Relaxed structures from a DFT study of a free-standing (111) film of 5 cation layers cut from monoclinic (P21/c) HfO2; with 4 × (O replaced by NH) on each face per 49 Å² cell

They can include metastable forms, forms that only their symmetry keeps from distorting, and reference structures, such as a clean host or a free molecule. Many lattices were held, and may come from another functional. Learned potentials proposed many of the starting structures, and made any amorphous part.

A film (8 H, 20 Hf, 8 N and 32 O atoms), relaxed in r2SCAN+rVV10:
68
Lattice="7.2621 0 0 -3.1046 6.6914 0 0 0 29.7" pbc="T T F"
H -0.472 6.192 7.009
H 1.736 5.257 7.195
H 3.648 2.142 7.4
H -1.957 5.663 7.404
N -1.063 5.944 7.797
N 1.834 5.346 8.206
O -0.241 1.04 8.386
N 3.572 1.994 8.413
Hf 5.237 0.618 9.123
Hf 1.612 1.137 9.148
Hf 3.174 4.025 9.403
Hf -0.04 4.717 9.4
N 1.289 3.129 9.75
O 5.269 4.184 9.77
O 0.129 6.61 10.173
O 2.941 5.834 10.441
O 5.562 1.628 10.86
O 1.096 0.878 11.136
O 3.33 3.261 11.332
O -0.108 4.398 11.559
Hf 1.381 2.89 11.942
Hf 5.293 3.387 11.856
Hf 6.497 0.199 12.128
Hf -0.467 6.44 12.232
O -2.365 5.442 12.563
O 1.494 6.571 12.77
O -0.445 2.193 12.953
O 2.345 1.484 13.236
O 1.893 3.976 13.631
O 4.678 3.216 13.903
O -0.402 5.547 14.166
O 3.474 6.639 14.331
Hf 1.57 5.676 14.705
Hf -2.306 5.168 14.784
Hf 2.821 2.54 14.917
Hf 6.206 2.032 14.996
O 4.302 1.068 15.369
O 0.916 2.161 15.534
O 3.098 4.492 15.798
O -1.379 3.732 16.07
O -1.831 6.224 16.464
O 0.959 5.514 16.747
O 6.282 1.136 16.93
O 2.879 2.265 17.137
Hf 0.982 1.268 17.468
Hf 4.384 0.817 17.573
Hf 2.483 4.321 17.845
Hf -0.867 4.817 17.758
O 0.623 3.309 18.141
O 4.446 4.447 18.369
O 2.523 0.138 18.564
O 2.214 6.079 18.841
O 4.836 1.873 19.259
O 0.385 1.097 19.527
O 2.508 3.523 19.931
N -0.774 4.579 19.95
Hf 0.555 2.99 20.3
Hf 4.603 3.682 20.297
Hf 5.645 0.398 20.578
Hf -1.098 6.57 20.552
N 4.205 5.713 21.288
O 0.756 6.667 21.315
N 5.944 2.361 21.494
N 1.577 1.762 21.903
H 2.471 2.043 22.297
H 4.13 5.566 22.301
H 6.041 2.45 22.505
H 0.986 1.514 22.691

A film (8 H, 20 Hf, 8 N and 32 O atoms), relaxed in r2SCAN+rVV10:
68
Lattice="7.2621 0 0 -3.1046 6.6914 0 0 0 29.7" pbc="T T F"
H -0.49 6.173 7.014
H 1.72 5.238 7.201
H 3.631 2.122 7.406
H -1.974 5.644 7.41
N -1.08 5.925 7.803
N 1.817 5.327 8.212
O -0.258 1.021 8.392
N 3.555 1.975 8.419
Hf 5.22 0.599 9.129
Hf 1.596 1.118 9.154
Hf 3.157 4.006 9.41
Hf -0.057 4.698 9.406
N 1.272 3.109 9.756
O 5.252 4.165 9.776
O 0.112 6.59 10.179
O 2.925 5.815 10.447
O 5.546 1.61 10.866
O 1.079 0.859 11.142
O 3.313 3.241 11.338
O -0.125 4.379 11.564
Hf 1.363 2.871 11.947
Hf 5.276 3.368 11.863
Hf 6.481 0.181 12.134
Hf -0.484 6.42 12.239
O -2.381 5.424 12.57
O 1.477 6.553 12.775
O -0.462 2.175 12.96
O 2.325 1.464 13.244
O 1.88 3.959 13.634
O 4.662 3.199 13.911
O -0.416 5.522 14.171
O 3.458 6.622 14.335
Hf 1.556 5.657 14.709
Hf -2.322 5.152 14.792
Hf 2.802 2.526 14.92
Hf 6.188 2.014 15.004
O 4.282 1.049 15.369
O 0.894 2.153 15.54
O 3.085 4.478 15.806
O -1.401 3.713 16.084
O -1.836 6.214 16.464
O 0.947 5.492 16.752
O 6.265 1.102 16.934
O 2.858 2.254 17.132
Hf 0.964 1.258 17.472
Hf 4.35 0.796 17.563
Hf -0.877 4.808 17.765
Hf 2.474 4.306 17.859
O 0.612 3.303 18.152
O 4.433 4.455 18.388
O 2.502 0.124 18.571
O 2.163 6.061 18.875
O 4.789 1.865 19.212
O 0.382 1.108 19.531
O 2.514 3.492 19.931
N -0.779 4.578 19.962
Hf 0.552 3.005 20.317
Hf 4.623 3.641 20.285
Hf 5.685 0.432 20.542
Hf -1.131 6.563 20.57
N 4.206 5.704 21.269
O 5.982 2.355 21.35
N 3.869 0.025 21.481
N 1.475 1.763 21.943
H 4.095 5.572 22.28
H 2.325 2.086 22.393
H 3.837 0.34 22.452
H 0.805 1.582 22.686

A film (8 H, 20 Hf, 8 N and 32 O atoms), relaxed in r2SCAN+rVV10:
68
Lattice="7.2621 0 0 -3.1046 6.6914 0 0 0 29.7" pbc="T T F"
H -0.481 6.194 7.003
H 1.728 5.259 7.189
H 3.639 2.144 7.393
H -1.966 5.665 7.398
N -1.072 5.946 7.792
N 1.826 5.349 8.2
O -0.249 1.043 8.379
N 3.563 1.997 8.406
Hf 5.228 0.62 9.116
Hf 1.604 1.14 9.141
Hf 3.166 4.027 9.397
Hf -0.048 4.719 9.394
N 1.281 3.131 9.744
O 5.261 4.186 9.764
O 0.122 6.612 10.166
O 2.934 5.837 10.434
O 5.554 1.63 10.854
O 1.088 0.88 11.129
O 3.322 3.266 11.326
O -0.116 4.4 11.554
Hf 5.285 3.389 11.85
Hf 1.373 2.893 11.936
Hf 6.489 0.2 12.121
Hf -0.475 6.442 12.225
O -2.372 5.445 12.557
O 1.487 6.572 12.764
O -0.452 2.193 12.947
O 2.34 1.488 13.227
O 1.881 3.977 13.627
O 4.671 3.218 13.895
O -0.41 5.557 14.161
O 3.467 6.639 14.326
Hf 1.563 5.678 14.7
Hf -2.311 5.17 14.777
Hf 2.814 2.539 14.909
Hf 6.2 2.03 14.989
O 4.298 1.073 15.366
O 0.911 2.156 15.529
O 3.091 4.49 15.79
O -1.372 3.734 16.052
O -1.843 6.222 16.465
O 0.957 5.522 16.742
O 6.275 1.143 16.932
O 2.872 2.261 17.135
Hf 0.978 1.273 17.466
Hf 4.378 0.822 17.576
Hf -0.873 4.808 17.747
Hf 2.481 4.32 17.835
O 0.631 3.319 18.139
O 4.442 4.407 18.337
O 2.518 0.13 18.567
O 2.197 6.076 18.844
O 4.831 1.858 19.273
O 0.393 1.133 19.521
O 2.512 3.546 19.95
N -0.793 4.56 19.928
Hf 0.561 3.012 20.316
Hf 4.596 3.672 20.291
Hf -1.14 6.533 20.53
Hf 5.705 0.369 20.562
O 4.233 5.703 21.09
N 0.781 6.566 21.448
N 5.952 2.349 21.493
N 1.543 1.723 21.91
H 2.426 2.025 22.312
H 3.855 0.189 22.421
H 6.059 2.45 22.502
H 0.939 1.502 22.697
